Relaxed structures from a DFT study of the etch step (*O)2SiF2 + HCOOH(g) → (*O)SiF2(OCHO) + *OH (HCOOH breaking the Si-O back bond; once the site has reacted with 1 HF) on α-cristobalite SiO2(101) with 4.9 single silanols per nm²

They can include metastable forms, forms that only their symmetry keeps from distorting, and reference structures, such as a clean host or a free molecule. Many lattices were held, and may come from another functional. Learned potentials proposed many of the starting structures, and made any amorphous part.

A slab (1 C, 2 F, 18 H, 65 O and 32 Si atoms), relaxed in r2SCAN+rVV10 with the first 40 atoms held:
118
Lattice="12.8567 0 0 -2.0524 12.6918 0 0 0 25" pbc="T T F"
H 7.08 2.814 6
H 3.353 5.987 6
H -0.375 9.16 6
H 8.755 12.333 6
H 1.73 0.184 6.474
H 10.859 3.357 6.474
H 7.132 6.53 6.474
H 3.405 9.703 6.474
O 5.86 1.102 7.332
O 2.133 4.275 7.332
O 11.262 7.448 7.332
O 7.535 10.621 7.332
Si 6.589 2.542 7.355
Si 2.862 5.715 7.355
Si -0.866 8.888 7.355
Si 8.264 12.061 7.355
Si 2.254 0.295 7.843
O 9.267 0.518 7.774
Si 11.383 3.467 7.843
O 5.539 3.691 7.774
Si 7.656 6.64 7.843
O 1.812 6.864 7.774
Si 3.929 9.813 7.843
O 10.941 10.037 7.774
O 0 2.816 7.898
O 9.129 5.989 7.898
O 5.402 9.162 7.898
O 1.675 12.335 7.898
Si 5.232 0.017 8.345
O 2.383 1.84 8.29
Si 1.505 3.19 8.345
O 11.512 5.013 8.29
Si 10.634 6.363 8.345
O 7.785 8.186 8.29
Si 6.907 9.536 8.345
O 4.058 11.358 8.29
O 7.806 2.577 8.414
O 4.078 5.75 8.414
O 0.351 8.923 8.414
O 9.481 12.096 8.414
Si 10.78 11.239 8.849
Si 9.101 1.717 8.857
O 10.407 2.668 8.869
Si 5.379 4.892 8.851
O 6.679 5.849 8.863
Si 1.652 8.065 8.859
O 2.953 9.023 8.862
O -0.772 12.193 8.867
O 5.231 0.656 9.82
O 1.529 3.845 9.818
O 10.656 7.038 9.81
O 6.974 10.172 9.82
O 5.204 4.299 10.344
O 10.572 10.677 10.347
O 8.887 1.132 10.367
O 1.48 7.501 10.363
H 5.383 12.038 11.07
O 0.016 2.25 11.242
O 9.102 5.5 11.237
Si 6.244 9.995 11.247
Si 4.709 0.566 11.342
Si 0.838 3.647 11.257
Si 9.963 6.867 11.252
O 5.451 8.593 11.304
O 5.172 11.183 11.464
O 3.62 1.729 11.632
O -0.164 4.877 11.56
O 8.993 8.117 11.572
O 1.97 11.822 11.588
Si 9.388 1.484 11.877
Si 5.677 4.573 11.87
Si 1.94 7.741 11.904
Si -1.76 10.941 11.858
O -0.27 10.362 12.027
O 9.568 3.07 12.079
O 10.835 0.823 12.174
O 6.047 0.865 12.209
O 7.141 3.954 12.155
O 5.814 6.15 12.163
O 3.409 7.124 12.175
O -1.677 12.515 12.2
Si 8.68 4.395 12.349
O 2.049 9.303 12.268
Si 12.397 1.188 12.374
O 1.984 3.654 12.398
O 11.124 6.849 12.381
Si 4.96 7.499 12.399
O 7.408 10.071 12.383
Si 1.247 10.687 12.497
Si -0.408 5.981 12.723
Si 8.749 9.226 12.726
Si 3.34 2.853 12.771
O 4.602 3.865 12.846
O 0.868 6.963 12.841
O 10.043 10.191 12.842
O 8.398 0.805 12.974
Si 6.774 0.724 13.652
O -0.215 1.834 13.85
O 8.955 4.99 13.835
O 5.235 8.068 13.897
H 9.26 0.083 13.987
O 1.22 11.142 14.045
H 9.879 4.978 14.128
O -0.788 5.24 14.126
H 0.683 1.753 14.202
O 3.019 2.181 14.214
H 6.159 8.01 14.178
O 8.378 8.518 14.151
H -0.34 4.412 14.334
F 5.298 0.422 14.435
H 8.918 7.774 14.439
H 1.96 11.683 14.355
O 5.166 11.839 14.379
H 3.719 1.629 14.59
F 7.055 1.976 14.597
O 7.393 11.991 14.642
C 6.28 11.392 14.764
H 6.289 10.419 15.257

A slab (1 C, 2 F, 18 H, 65 O and 32 Si atoms), relaxed in r2SCAN+rVV10 with the first 40 atoms held:
118
Lattice="12.8567 0 0 -2.0524 12.6918 0 0 0 25" pbc="T T F"
H 7.08 2.814 6
H 3.353 5.987 6
H -0.375 9.16 6
H 8.755 12.333 6
H 1.73 0.184 6.474
H 10.859 3.357 6.474
H 7.132 6.53 6.474
H 3.405 9.703 6.474
O 5.86 1.102 7.332
O 2.133 4.275 7.332
O 11.262 7.448 7.332
O 7.535 10.621 7.332
Si 6.589 2.542 7.355
Si 2.862 5.715 7.355
Si -0.866 8.888 7.355
Si 8.264 12.061 7.355
Si 2.254 0.295 7.843
O 9.267 0.518 7.774
Si 11.383 3.467 7.843
O 5.539 3.691 7.774
Si 7.656 6.64 7.843
O 1.812 6.864 7.774
Si 3.929 9.813 7.843
O 10.941 10.037 7.774
O 0 2.816 7.898
O 9.129 5.989 7.898
O 5.402 9.162 7.898
O 1.675 12.335 7.898
Si 5.232 0.017 8.345
O 2.383 1.84 8.29
Si 1.505 3.19 8.345
O 11.512 5.013 8.29
Si 10.634 6.363 8.345
O 7.785 8.186 8.29
Si 6.907 9.536 8.345
O 4.058 11.358 8.29
O 7.806 2.577 8.414
O 4.078 5.75 8.414
O 0.351 8.923 8.414
O 9.481 12.096 8.414
Si 9.103 1.719 8.851
O 10.409 2.67 8.872
Si 5.378 4.892 8.854
O 6.681 5.845 8.864
Si 1.652 8.064 8.859
O 2.952 9.024 8.862
Si 10.78 11.238 8.85
O -0.772 12.192 8.867
O 5.226 0.647 9.83
O 1.531 3.865 9.805
O 10.66 7.031 9.813
O 6.968 10.178 9.816
O 5.196 4.298 10.348
O 10.567 10.677 10.347
O 8.899 1.141 10.367
O 1.48 7.496 10.362
O 0.087 2.215 11.224
Si 0.856 3.641 11.245
O 9.132 5.468 11.24
Si 6.25 9.955 11.244
H 5.328 11.986 11.209
Si 4.702 0.522 11.349
Si 9.977 6.849 11.258
O 5.506 8.523 11.275
O 5.124 11.085 11.484
O -0.18 4.837 11.565
O 8.999 8.087 11.584
O 1.96 11.778 11.575
O 3.622 1.682 11.68
Si 9.456 1.47 11.853
Si 5.687 4.544 11.875
Si 1.953 7.711 11.903
Si -1.756 10.91 11.86
O -0.271 10.308 12.005
O 10.895 0.817 12.142
O 9.578 3.043 12.127
O 7.157 3.921 12.125
O 6.048 0.773 12.235
O 5.823 6.109 12.208
O 3.427 7.1 12.151
O -1.637 12.481 12.217
O 2.053 9.267 12.294
Si 12.46 1.169 12.369
O 2.022 3.684 12.361
Si 8.685 4.377 12.354
O 11.142 6.831 12.383
Si 4.978 7.473 12.395
O 7.423 10.057 12.363
Si 1.237 10.647 12.491
Si -0.401 5.95 12.727
Si 8.748 9.206 12.733
Si 3.336 2.844 12.779
O 0.89 6.913 12.835
O 10.049 10.164 12.843
O 8.455 0.708 12.942
O 4.634 3.806 12.858
H 9.008 0.189 13.648
Si 6.635 0.682 13.736
O -0.158 1.842 13.83
O 8.934 4.981 13.84
O 5.221 8.079 13.881
O 1.18 11.125 14.032
H 9.853 4.97 14.148
O -0.784 5.213 14.131
O 8.361 8.494 14.149
H 0.746 1.793 14.178
O 2.928 2.225 14.225
H 6.147 8.095 14.164
H -0.353 4.374 14.331
H 8.874 7.73 14.43
H 1.906 11.662 14.371
O 5.008 11.894 14.437
F 5.148 0.572 14.483
F 7.079 1.984 14.518
H 3.594 1.664 14.644
O 7.241 11.903 14.73
C 6.145 11.385 14.86
H 6.005 10.421 15.36

A slab (1 C, 2 F, 18 H, 65 O and 32 Si atoms), relaxed in r2SCAN+rVV10 with the first 40 atoms held:
118
Lattice="12.8567 0 0 -2.0524 12.6918 0 0 0 25" pbc="T T F"
H 7.08 2.814 6
H 3.353 5.987 6
H -0.375 9.16 6
H 8.755 12.333 6
H 1.73 0.184 6.474
H 10.859 3.357 6.474
H 7.132 6.53 6.474
H 3.405 9.703 6.474
O 5.86 1.102 7.332
O 2.133 4.275 7.332
O 11.262 7.448 7.332
O 7.535 10.621 7.332
Si 6.589 2.542 7.355
Si 2.862 5.715 7.355
Si -0.866 8.888 7.355
Si 8.264 12.061 7.355
Si 2.254 0.295 7.843
O 9.267 0.518 7.774
Si 11.383 3.467 7.843
O 5.539 3.691 7.774
Si 7.656 6.64 7.843
O 1.812 6.864 7.774
Si 3.929 9.813 7.843
O 10.941 10.037 7.774
O 0 2.816 7.898
O 9.129 5.989 7.898
O 5.402 9.162 7.898
O 1.675 12.335 7.898
Si 5.232 0.017 8.345
O 2.383 1.84 8.29
Si 1.505 3.19 8.345
O 11.512 5.013 8.29
Si 10.634 6.363 8.345
O 7.785 8.186 8.29
Si 6.907 9.536 8.345
O 4.058 11.358 8.29
O 7.806 2.577 8.414
O 4.078 5.75 8.414
O 0.351 8.923 8.414
O 9.481 12.096 8.414
Si 9.11 1.723 8.842
Si 10.776 11.238 8.849
O 10.411 2.679 8.866
Si 5.377 4.891 8.853
O 6.682 5.844 8.866
Si 1.651 8.063 8.853
O 2.95 9.023 8.866
O -0.772 12.188 8.867
O 1.524 3.897 9.786
O 10.659 7.006 9.824
O 6.933 10.15 9.83
O 5.233 0.602 9.874
O 8.938 1.146 10.337
O 5.187 4.287 10.343
O 1.465 7.471 10.346
O 10.54 10.668 10.339
O 0.232 2.142 11.206
Si 0.87 3.629 11.224
O 9.184 5.348 11.224
O 5.486 8.445 11.234
Si 4.523 0.436 11.316
Si 9.973 6.764 11.26
Si 6.213 9.896 11.257
O 1.707 11.707 11.364
O 3.483 1.656 11.573
O -0.231 4.759 11.566
O 8.963 7.977 11.591
O 5.099 11.017 11.569
Si 9.508 1.362 11.832
H 5.468 11.883 11.82
Si 5.687 4.478 11.874
Si 1.93 7.653 11.887
Si 11.052 10.839 11.863
O 10.995 0.786 12.049
O -0.356 10.144 12.023
O 7.161 3.866 12.102
O 3.403 7.05 12.143
O 9.572 2.928 12.224
Si 12.541 1.117 12.343
O 2.053 3.771 12.315
O 5.787 6.037 12.256
O 2.02 9.214 12.293
O -1.592 12.395 12.256
Si 8.699 4.281 12.352
O 11.126 6.769 12.399
Si 4.956 7.419 12.376
O 7.387 9.953 12.379
Si 1.161 10.574 12.383
O 5.613 0.559 12.535
O 8.505 0.46 12.735
Si 3.289 2.812 12.706
Si -0.421 5.879 12.729
Si 8.709 9.101 12.735
O 4.656 3.669 12.833
O 0.87 6.85 12.816
O 9.986 10.097 12.832
H 8.858 0.081 13.572
O -0.109 1.817 13.799
O 8.907 4.956 13.822
O 5.191 8.058 13.854
O 1.304 11.249 13.856
Si 6.07 0.503 14.055
H 0.814 1.844 14.109
O 2.788 2.182 14.12
O -0.764 5.142 14.142
H 6.119 8.087 14.132
O 8.361 8.365 14.15
H 9.811 4.917 14.166
H -0.398 4.26 14.282
H 8.737 7.488 14.294
F 6.996 1.684 14.505
O 4.562 11.715 14.51
H 3.359 1.555 14.583
H 1.262 10.675 14.625
O 6.778 11.758 14.945
F 4.817 0.681 15.021
C 5.709 11.203 14.967
H 5.548 10.195 15.364

A slab (1 C, 2 F, 18 H, 65 O and 32 Si atoms), relaxed in r2SCAN+rVV10 with the first 40 atoms held:
118
Lattice="12.8567 0 0 -2.0524 12.6918 0 0 0 25" pbc="T T F"
H 7.08 2.814 6
H 3.353 5.987 6
H -0.375 9.16 6
H 8.755 12.333 6
H 1.73 0.184 6.474
H 10.859 3.357 6.474
H 7.132 6.53 6.474
H 3.405 9.703 6.474
O 5.86 1.102 7.332
O 2.133 4.275 7.332
O 11.262 7.448 7.332
O 7.535 10.621 7.332
Si 6.589 2.542 7.355
Si 2.862 5.715 7.355
Si -0.866 8.888 7.355
Si 8.264 12.061 7.355
Si 2.254 0.295 7.843
O 9.267 0.518 7.774
Si 11.383 3.467 7.843
O 5.539 3.691 7.774
Si 7.656 6.64 7.843
O 1.812 6.864 7.774
Si 3.929 9.813 7.843
O 10.941 10.037 7.774
O 0 2.816 7.898
O 9.129 5.989 7.898
O 5.402 9.162 7.898
O 1.675 12.335 7.898
Si 5.232 0.017 8.345
O 2.383 1.84 8.29
Si 1.505 3.19 8.345
O 11.512 5.013 8.29
Si 10.634 6.363 8.345
O 7.785 8.186 8.29
Si 6.907 9.536 8.345
O 4.058 11.358 8.29
O 7.806 2.577 8.414
O 4.078 5.75 8.414
O 0.351 8.923 8.414
O 9.481 12.096 8.414
Si 9.11 1.723 8.841
Si 10.777 11.238 8.848
O 10.41 2.68 8.867
Si 5.378 4.891 8.853
O 6.682 5.844 8.866
Si 1.651 8.063 8.853
O 2.95 9.023 8.866
O -0.771 12.189 8.867
O 1.526 3.899 9.785
O 10.655 7.006 9.825
O 6.933 10.152 9.83
O 5.233 0.605 9.873
O 8.939 1.14 10.334
O 5.188 4.287 10.343
O 1.464 7.472 10.346
O 10.545 10.665 10.338
O 0.218 2.155 11.204
Si 0.867 3.637 11.223
O 9.176 5.362 11.235
O 5.489 8.45 11.239
Si 4.524 0.443 11.315
Si 9.971 6.774 11.264
Si 6.214 9.903 11.257
O 1.709 11.714 11.367
O 3.483 1.662 11.57
O -0.227 4.774 11.561
O 8.969 7.993 11.596
O 5.098 11.022 11.566
Si 9.508 1.364 11.827
H 5.465 11.889 11.815
Si 5.687 4.48 11.874
Si 1.934 7.656 11.885
Si 11.058 10.847 11.861
O -0.351 10.152 12.028
O 10.993 0.784 12.052
O 7.16 3.866 12.104
O 3.405 7.052 12.139
O 9.575 2.933 12.205
O -1.584 12.406 12.241
Si 12.538 1.122 12.34
O 2.048 3.772 12.316
O 5.788 6.04 12.254
O 2.026 9.218 12.286
Si 8.698 4.282 12.355
O 11.128 6.779 12.399
Si 4.958 7.421 12.377
O 7.388 9.966 12.378
Si 1.168 10.578 12.384
O 5.615 0.568 12.533
O 8.502 0.47 12.735
Si 3.287 2.815 12.706
Si -0.419 5.889 12.728
Si 8.712 9.119 12.737
O 4.652 3.674 12.833
O 0.873 6.859 12.819
O 9.99 10.114 12.833
H 8.86 0.096 13.573
O -0.108 1.814 13.798
O 8.91 4.934 13.832
O 5.185 8.058 13.857
O 1.319 11.243 13.861
Si 6.081 0.523 14.051
H 0.814 1.837 14.11
O 2.787 2.18 14.118
O -0.765 5.149 14.139
H 6.112 8.09 14.138
H 9.818 4.901 14.168
O 8.357 8.396 14.156
H -0.387 4.274 14.288
H 8.784 7.554 14.35
F 7.002 1.711 14.493
O 4.575 11.738 14.511
H 3.364 1.561 14.584
H 1.297 10.659 14.623
O 6.79 11.781 14.95
F 4.829 0.701 15.021
C 5.721 11.226 14.971
H 5.56 10.217 15.367

A slab (1 C, 2 F, 18 H, 65 O and 32 Si atoms), relaxed in r2SCAN+rVV10 with the first 40 atoms held:
118
Lattice="12.8567 0 0 -2.0524 12.6918 0 0 0 25" pbc="T T F"
H 7.08 2.814 6
H 3.353 5.987 6
H -0.375 9.16 6
H 8.755 12.333 6
H 1.73 0.184 6.474
H 10.859 3.357 6.474
H 7.132 6.53 6.474
H 3.405 9.703 6.474
O 5.86 1.102 7.332
O 2.133 4.275 7.332
O 11.262 7.448 7.332
O 7.535 10.621 7.332
Si 6.589 2.542 7.355
Si 2.862 5.715 7.355
Si -0.866 8.888 7.355
Si 8.264 12.061 7.355
Si 2.254 0.295 7.843
O 9.267 0.518 7.774
Si 11.383 3.467 7.843
O 5.539 3.691 7.774
Si 7.656 6.64 7.843
O 1.812 6.864 7.774
Si 3.929 9.813 7.843
O 10.941 10.037 7.774
O 0 2.816 7.898
O 9.129 5.989 7.898
O 5.402 9.162 7.898
O 1.675 12.335 7.898
Si 5.232 0.017 8.345
O 2.383 1.84 8.29
Si 1.505 3.19 8.345
O 11.512 5.013 8.29
Si 10.634 6.363 8.345
O 7.785 8.186 8.29
Si 6.907 9.536 8.345
O 4.058 11.358 8.29
O 7.806 2.577 8.414
O 4.078 5.75 8.414
O 0.351 8.923 8.414
O 9.481 12.096 8.414
Si 9.108 1.72 8.848
Si 10.777 11.238 8.849
O 10.408 2.673 8.867
Si 5.38 4.894 8.851
O 6.68 5.85 8.861
Si 1.649 8.063 8.853
O 2.95 9.024 8.865
O -0.77 12.188 8.866
O 1.531 3.859 9.809
O 10.66 7.042 9.807
O 6.956 10.155 9.826
O 5.252 0.599 9.864
O 8.916 1.12 10.348
O 5.214 4.302 10.344
O 1.45 7.473 10.341
O 10.541 10.678 10.342
H 5.385 11.975 10.834
O 0.083 2.205 11.223
Si 0.846 3.634 11.245
O 9.097 5.5 11.216
Si 9.959 6.869 11.245
Si 4.585 0.505 11.337
Si 6.243 10.001 11.271
O 5.442 8.602 11.361
O 5.2 11.236 11.428
O 1.771 11.785 11.491
O 3.544 1.727 11.565
O -0.192 4.832 11.554
O 8.991 8.115 11.565
Si 9.447 1.483 11.847
Si 5.696 4.568 11.871
Si 1.934 7.678 11.875
Si 11.06 10.902 11.859
O 9.612 3.074 12.039
O -0.329 10.25 12.003
O 10.882 0.816 12.139
O 7.161 3.934 12.142
O 3.401 7.055 12.098
O 5.818 6.141 12.187
O 2.044 9.247 12.24
O -1.643 12.471 12.218
Si 8.703 4.383 12.323
Si 12.443 1.159 12.364
O 1.998 3.682 12.379
O 11.12 6.827 12.374
Si 4.93 7.477 12.415
O 7.405 10.069 12.395
Si 1.189 10.598 12.425
O 5.733 0.708 12.455
Si 3.34 2.849 12.731
Si -0.424 5.944 12.714
Si 8.723 9.2 12.745
O 4.626 3.82 12.826
O 0.866 6.914 12.825
O 8.378 0.871 12.88
O 10.012 10.179 12.855
Si 6.93 0.64 13.509
O -0.169 1.83 13.828
O 8.975 4.967 13.814
O 5.03 8.011 13.935
O 1.253 11.082 13.978
H 9.897 4.958 14.112
O -0.803 5.206 14.119
O 8.376 8.458 14.147
H 0.735 1.779 14.173
O 3.002 2.168 14.167
H -0.37 4.368 14.318
H 8.804 7.619 14.346
H 5.892 8.276 14.277
F 4.856 11.972 14.3
F 6.673 1.767 14.583
H 1.709 10.537 14.655
H 3.708 1.904 14.77
H 1.732 12.389 14.92
O 4.306 0.164 15.629
O 2.669 10.722 16.222
C 2.826 11.91 16.378
H 3.457 12.349 17.161

A slab (1 C, 2 F, 18 H, 65 O and 32 Si atoms), relaxed in r2SCAN+rVV10 with the first 40 atoms held:
118
Lattice="12.8567 0 0 -2.0524 12.6918 0 0 0 25" pbc="T T F"
H 7.08 2.814 6
H 3.353 5.987 6
H -0.375 9.16 6
H 8.755 12.333 6
H 1.73 0.184 6.474
H 10.859 3.357 6.474
H 7.132 6.53 6.474
H 3.405 9.703 6.474
O 5.86 1.102 7.332
O 2.133 4.275 7.332
O 11.262 7.448 7.332
O 7.535 10.621 7.332
Si 6.589 2.542 7.355
Si 2.862 5.715 7.355
Si -0.866 8.888 7.355
Si 8.264 12.061 7.355
Si 2.254 0.295 7.843
O 9.267 0.518 7.774
Si 11.383 3.467 7.843
O 5.539 3.691 7.774
Si 7.656 6.64 7.843
O 1.812 6.864 7.774
Si 3.929 9.813 7.843
O 10.941 10.037 7.774
O 0 2.816 7.898
O 9.129 5.989 7.898
O 5.402 9.162 7.898
O 1.675 12.335 7.898
Si 5.232 0.017 8.345
O 2.383 1.84 8.29
Si 1.505 3.19 8.345
O 11.512 5.013 8.29
Si 10.634 6.363 8.345
O 7.785 8.186 8.29
Si 6.907 9.536 8.345
O 4.058 11.358 8.29
O 7.806 2.577 8.414
O 4.078 5.75 8.414
O 0.351 8.923 8.414
O 9.481 12.096 8.414
Si 9.108 1.721 8.846
Si 10.776 11.237 8.85
O 10.408 2.675 8.867
Si 5.378 4.891 8.854
O 6.678 5.848 8.863
Si 1.65 8.066 8.861
O 2.954 9.023 8.863
O -0.772 12.187 8.865
O 1.527 3.854 9.812
O 10.649 7.029 9.814
O 6.943 10.149 9.83
O 5.296 0.616 9.851
O 8.916 1.121 10.342
O 5.197 4.285 10.34
O 10.525 10.671 10.337
O 1.458 7.525 10.371
H 5.265 11.86 10.731
O 0.063 2.202 11.216
Si 0.842 3.622 11.249
O 9.072 5.479 11.216
Si 9.94 6.846 11.247
Si 4.569 0.447 11.287
Si 6.236 9.97 11.275
O 1.779 11.708 11.306
O 5.46 8.555 11.359
O 5.19 11.207 11.438
O 3.51 1.65 11.522
O -0.185 4.828 11.564
O 8.972 8.094 11.569
Si 9.43 1.467 11.845
Si 5.65 4.515 11.881
Si 1.907 7.724 11.922
Si 11.046 10.894 11.853
O -0.346 10.244 11.993
O 9.578 3.056 12.067
O 10.865 0.812 12.152
O 7.129 3.911 12.152
O 5.746 6.084 12.223
O 3.374 7.104 12.16
O -1.666 12.464 12.205
Si 8.668 4.369 12.328
O 1.999 9.279 12.35
O 5.684 0.629 12.449
Si 12.429 1.155 12.362
O 1.999 3.645 12.38
O 11.094 6.799 12.382
Si 4.923 7.462 12.44
O 7.392 10.053 12.403
Si 1.166 10.662 12.395
Si 3.304 2.744 12.711
Si -0.437 5.934 12.724
Si 8.713 9.185 12.745
O 4.599 3.711 12.816
O 0.835 6.923 12.838
O 8.352 0.829 12.86
O 9.998 10.166 12.85
Si 6.914 0.502 13.451
O -0.168 1.825 13.823
O 8.937 4.967 13.816
O 1.238 11.451 13.798
O 5.107 8.014 13.947
H 0.75 1.786 14.138
O 2.936 2.01 14.114
H 9.861 4.96 14.11
O -0.813 5.187 14.124
O 8.367 8.438 14.148
H 6.005 8.211 14.242
F 4.863 11.816 14.216
H -0.396 4.337 14.306
H 8.792 7.594 14.334
H 3.348 1.167 14.351
F 6.655 1.56 14.619
H 1.404 11.036 14.666
O 4.635 0.286 15.939
H 5.379 0.906 16.007
O 2.204 10.812 16.25
C 2.92 11.766 16.402
H 3.886 11.727 16.928

A slab (1 C, 2 F, 18 H, 65 O and 32 Si atoms), relaxed in r2SCAN+rVV10 with the first 40 atoms held:
118
Lattice="12.8567 0 0 -2.0524 12.6918 0 0 0 25" pbc="T T F"
H 7.08 2.814 6
H 3.353 5.987 6
H -0.375 9.16 6
H 8.755 12.333 6
H 1.73 0.184 6.474
H 10.859 3.357 6.474
H 7.132 6.53 6.474
H 3.405 9.703 6.474
O 5.86 1.102 7.332
O 2.133 4.275 7.332
O 11.262 7.448 7.332
O 7.535 10.621 7.332
Si 6.589 2.542 7.355
Si 2.862 5.715 7.355
Si -0.866 8.888 7.355
Si 8.264 12.061 7.355
Si 2.254 0.295 7.843
O 9.267 0.518 7.774
Si 11.383 3.467 7.843
O 5.539 3.691 7.774
Si 7.656 6.64 7.843
O 1.812 6.864 7.774
Si 3.929 9.813 7.843
O 10.941 10.037 7.774
O 0 2.816 7.898
O 9.129 5.989 7.898
O 5.402 9.162 7.898
O 1.675 12.335 7.898
Si 5.232 0.017 8.345
O 2.383 1.84 8.29
Si 1.505 3.19 8.345
O 11.512 5.013 8.29
Si 10.634 6.363 8.345
O 7.785 8.186 8.29
Si 6.907 9.536 8.345
O 4.058 11.358 8.29
O 7.806 2.577 8.414
O 4.078 5.75 8.414
O 0.351 8.923 8.414
O 9.481 12.096 8.414
Si 9.107 1.719 8.845
Si 5.379 4.895 8.849
Si 10.776 11.237 8.847
O 10.408 2.672 8.868
O 6.679 5.85 8.863
Si 1.649 8.065 8.857
O 2.953 9.022 8.863
O -0.771 12.187 8.865
O 1.55 3.869 9.803
O 10.642 7.036 9.812
O 6.98 10.148 9.826
O 5.259 0.585 9.873
O 8.908 1.104 10.337
O 5.207 4.309 10.344
O 10.521 10.675 10.332
O 1.452 7.497 10.355
H 5.442 11.96 10.734
O 0.125 2.189 11.194
Si 0.877 3.621 11.242
O 9.129 5.49 11.268
Si 9.979 6.868 11.273
Si 6.282 10.008 11.273
Si 4.63 0.454 11.364
O 5.416 8.643 11.366
O 5.278 11.285 11.406
O 1.86 11.72 11.527
O 3.582 1.668 11.619
O -0.167 4.804 11.57
O 9.007 8.108 11.612
Si 9.478 1.453 11.824
Si 11.093 10.886 11.831
Si 5.713 4.567 11.863
Si 1.942 7.682 11.891
O -0.304 10.212 11.9
O 9.619 3.041 12.025
O 10.922 0.789 12.065
O 7.168 3.915 12.114
O 3.42 7.056 12.081
O 5.835 6.143 12.191
O -1.59 12.457 12.183
Si 12.478 1.132 12.318
Si 8.713 4.349 12.338
O 2.059 9.235 12.314
O 2.04 3.651 12.366
O 11.169 6.824 12.366
Si 4.949 7.477 12.392
O 7.425 10.039 12.409
O 5.8 0.665 12.467
Si 1.167 10.581 12.462
Si 3.381 2.827 12.737
Si -0.398 5.922 12.726
O 4.649 3.825 12.833
O 0.903 6.877 12.837
Si 8.773 9.21 12.79
O 8.455 0.807 12.886
O 10.053 10.197 12.853
Si 7.022 0.416 13.457
O -0.166 1.807 13.79
O 8.91 4.853 13.86
O 5.222 7.95 13.925
O 0.975 11.049 13.983
O -0.771 5.179 14.127
F 4.989 11.674 14.101
H 0.709 1.688 14.18
O 3.125 2.139 14.193
H 9.805 5.066 14.158
O 8.616 8.537 14.248
H 4.884 8.806 14.205
H -0.444 4.28 14.25
H 7.783 8.089 14.434
H 1.685 11.332 14.585
F 6.791 1.409 14.692
H 3.628 2.483 14.939
O 2.671 12.199 15.739
H 5.642 1.587 16.051
C 4.22 0.412 16.361
O 4.792 1.601 16.543
H 3.235 0.367 16.846

A slab (1 C, 2 F, 18 H, 65 O and 32 Si atoms), relaxed in r2SCAN+rVV10 with the first 40 atoms held:
118
Lattice="12.8567 0 0 -2.0524 12.6918 0 0 0 25" pbc="T T F"
H 7.08 2.814 6
H 3.353 5.987 6
H -0.375 9.16 6
H 8.755 12.333 6
H 1.73 0.184 6.474
H 10.859 3.357 6.474
H 7.132 6.53 6.474
H 3.405 9.703 6.474
O 5.86 1.102 7.332
O 2.133 4.275 7.332
O 11.262 7.448 7.332
O 7.535 10.621 7.332
Si 6.589 2.542 7.355
Si 2.862 5.715 7.355
Si -0.866 8.888 7.355
Si 8.264 12.061 7.355
Si 2.254 0.295 7.843
O 9.267 0.518 7.774
Si 11.383 3.467 7.843
O 5.539 3.691 7.774
Si 7.656 6.64 7.843
O 1.812 6.864 7.774
Si 3.929 9.813 7.843
O 10.941 10.037 7.774
O 0 2.816 7.898
O 9.129 5.989 7.898
O 5.402 9.162 7.898
O 1.675 12.335 7.898
Si 5.232 0.017 8.345
O 2.383 1.84 8.29
Si 1.505 3.19 8.345
O 11.512 5.013 8.29
Si 10.634 6.363 8.345
O 7.785 8.186 8.29
Si 6.907 9.536 8.345
O 4.058 11.358 8.29
O 7.806 2.577 8.414
O 4.078 5.75 8.414
O 0.351 8.923 8.414
O 9.481 12.096 8.414
Si 9.106 1.72 8.848
O 10.408 2.673 8.867
Si 5.378 4.892 8.854
O 6.679 5.848 8.863
Si 1.65 8.066 8.858
O 2.953 9.022 8.863
Si 10.779 11.237 8.853
O -0.772 12.191 8.863
O 5.301 0.628 9.843
O 1.519 3.853 9.814
O 10.644 7.029 9.814
O 6.942 10.147 9.831
O 8.904 1.119 10.344
O 5.195 4.296 10.344
O 10.565 10.676 10.348
O 1.451 7.514 10.362
H 5.3 11.915 10.774
O 0.005 2.246 11.225
Si 0.817 3.649 11.247
O 9.034 5.521 11.229
Si 9.923 6.874 11.244
Si 4.551 0.489 11.266
Si 6.22 9.983 11.27
O 1.731 11.767 11.306
O 5.437 8.571 11.365
O 5.166 11.212 11.422
O 3.502 1.706 11.465
O -0.187 4.877 11.55
O 8.974 8.141 11.546
Si 9.395 1.495 11.85
Si 5.632 4.532 11.889
Si 1.893 7.745 11.909
Si 11.043 10.933 11.877
O 9.556 3.087 12.031
O -0.347 10.313 12.102
O 10.824 0.837 12.18
O 7.109 3.93 12.17
O 5.728 6.102 12.227
O 3.352 7.112 12.168
O -1.697 12.512 12.201
Si 8.649 4.394 12.331
O 2.007 9.31 12.282
O 5.65 0.666 12.439
Si 12.387 1.194 12.371
O 1.968 3.658 12.387
O 11.072 6.825 12.385
Si 4.9 7.475 12.439
O 7.369 10.068 12.405
Si 1.194 10.7 12.411
Si 3.284 2.761 12.686
Si -0.45 5.972 12.72
Si 8.703 9.214 12.737
O 4.567 3.74 12.817
O 0.811 6.974 12.839
O 8.299 0.889 12.866
O 9.975 10.208 12.853
Si 6.856 0.607 13.476
O -0.199 1.861 13.832
O 8.934 4.968 13.824
O 1.412 11.415 13.848
O 5.069 8.028 13.952
H 0.719 1.814 14.142
O 2.929 1.957 14.058
H 9.859 4.961 14.112
O -0.818 5.213 14.116
O 8.361 8.449 14.131
H 3.289 1.068 14.186
F 4.818 11.903 14.23
H -0.396 4.365 14.297
H 8.823 7.629 14.336
H 5.964 8.225 14.259
F 6.564 1.66 14.609
H 1.743 10.828 14.564
O 2.339 9.569 15.573
H 4.423 10.696 15.567
C 3.35 9.261 16.166
O 4.48 9.945 16.188
H 3.43 8.357 16.782
